Relaxed structures: CuCdAlS3

In CuCdAlS3, every S atom was replaced by Se or Te. Each began in the structure of CuCdAlS3, and the atoms and the lattice relaxed within its symmetry.

CuCdAlS3 (Cm), relaxed in LDA (VASP):
{"group": "Cm", "cell": {"a": 12.621, "b": 3.792, "c": 5.433, "beta": 115.32}, "sites": [["Al", "2a", 0.1565, 0.5, 0.63], ["Cd", "2a", 0.3299, 0, 0.3135], ["Cu", "2a", 0.4994, 0.5, 0.9978], ["S", "2a", 0.006, 0.5, 0.223], ["S", "2a", 0.1481, 0, 0.865], ["S", "2a", 0.3298, 0.5, 0.6104]]}

CuCdAlS3 (Cm), relaxed in r2SCAN+D3(BJ)-ATM (our DFT code):
{"group": "Cm", "cell": {"a": 12.764, "b": 3.82, "c": 5.508, "beta": 115.35}, "sites": [["Al", "2a", 0.1566, 0.5, 0.63], ["Cd", "2a", 0.3301, 0, 0.3133], ["Cu", "2a", 0.4992, 0.5, 0.9973], ["S", "2a", 0.0074, 0.5, 0.2287], ["S", "2a", 0.1488, 0, 0.8613], ["S", "2a", 0.3277, 0.5, 0.6092]]}

CuCdAlSe3 (Cm), relaxed in LDA (VASP):
{"group": "Cm", "cell": {"a": 13.273, "b": 3.995, "c": 5.711, "beta": 115.34}, "sites": [["Al", "2a", 0.1571, 0.5, 0.6299], ["Cd", "2a", 0.3297, 0, 0.3137], ["Cu", "2a", 0.499, 0.5, 0.9989], ["Se", "2a", 0.0039, 0.5, 0.2196], ["Se", "2a", 0.1485, 0, 0.8705], ["Se", "2a", 0.3316, 0.5, 0.6072]]}

CuCdAlSe3 (Cm), relaxed in r2SCAN+D3(BJ)-ATM (our DFT code):
{"group": "Cm", "cell": {"a": 13.414, "b": 4.023, "c": 5.789, "beta": 115.39}, "sites": [["Al", "2a", 0.1571, 0.5, 0.6296], ["Cd", "2a", 0.3296, 0, 0.3134], ["Cu", "2a", 0.4991, 0.5, 0.9989], ["Se", "2a", 0.0053, 0.5, 0.2254], ["Se", "2a", 0.1492, 0, 0.8663], ["Se", "2a", 0.3294, 0.5, 0.6062]]}

CuCdAlTe3 (Cm), relaxed in r2SCAN (our DFT code):
{"group": "Cm", "cell": {"a": 14.524, "b": 4.366, "c": 6.241, "beta": 115.33}, "sites": [["Al", "2a", 0.1575, 0.5, 0.6309], ["Cd", "2a", 0.3305, 0, 0.3145], ["Cu", "2a", 0.4978, 0.5, 0.9973], ["Te", "2a", 0.0026, 0.5, 0.2177], ["Te", "2a", 0.1492, 0, 0.8766], ["Te", "2a", 0.3321, 0.5, 0.6029]]}

CuCdAlTe3 (Cm), relaxed in LDA (VASP):
{"group": "Cm", "cell": {"a": 14.291, "b": 4.306, "c": 6.126, "beta": 115.29}, "sites": [["Al", "2a", 0.1576, 0.5, 0.6316], ["Cd", "2a", 0.3304, 0, 0.3143], ["Cu", "2a", 0.4976, 0.5, 0.997], ["Te", "2a", 0.001, 0.5, 0.2125], ["Te", "2a", 0.1489, 0, 0.8813], ["Te", "2a", 0.3342, 0.5, 0.603]]}

CuCdAlTe3 (Cm), relaxed in r2SCAN+D3(BJ)-ATM (our DFT code):
{"group": "Cm", "cell": {"a": 14.457, "b": 4.345, "c": 6.211, "beta": 115.33}, "sites": [["Al", "2a", 0.1575, 0.5, 0.6312], ["Cd", "2a", 0.3304, 0, 0.314], ["Cu", "2a", 0.4978, 0.5, 0.9972], ["Te", "2a", 0.0025, 0.5, 0.2174], ["Te", "2a", 0.1492, 0, 0.8769], ["Te", "2a", 0.3323, 0.5, 0.6031]]}

CuCdAlSe3 (Cm), held on the lattice of CuCdAlS3, relaxed in LDA (VASP):
{"group": "Cm", "cell": {"a": 12.621, "b": 3.791, "c": 5.433, "beta": 115.32}, "sites": [["Al", "2a", 0.1582, 0.5, 0.6307], ["Cd", "2a", 0.3262, 0, 0.3078], ["Cu", "2a", 0.0013, 0, 0.0029], ["Se", "2a", 0.0028, 0.5, 0.2196], ["Se", "2a", 0.147, 0, 0.8669], ["Se", "2a", 0.3344, 0.5, 0.6119]]}

CuCdAlSe3 (Cm), held on the lattice of CuCdAlS3, relaxed in r2SCAN+D3(BJ)-ATM (our DFT code):
{"group": "Cm", "cell": {"a": 12.764, "b": 3.82, "c": 5.508, "beta": 115.35}, "sites": [["Al", "2a", 0.1578, 0.5, 0.6318], ["Cd", "2a", 0.3273, 0, 0.3078], ["Cu", "2a", 0.0004, 0, 0], ["Se", "2a", 0.0046, 0.5, 0.2234], ["Se", "2a", 0.1476, 0, 0.8663], ["Se", "2a", 0.3321, 0.5, 0.6105]]}
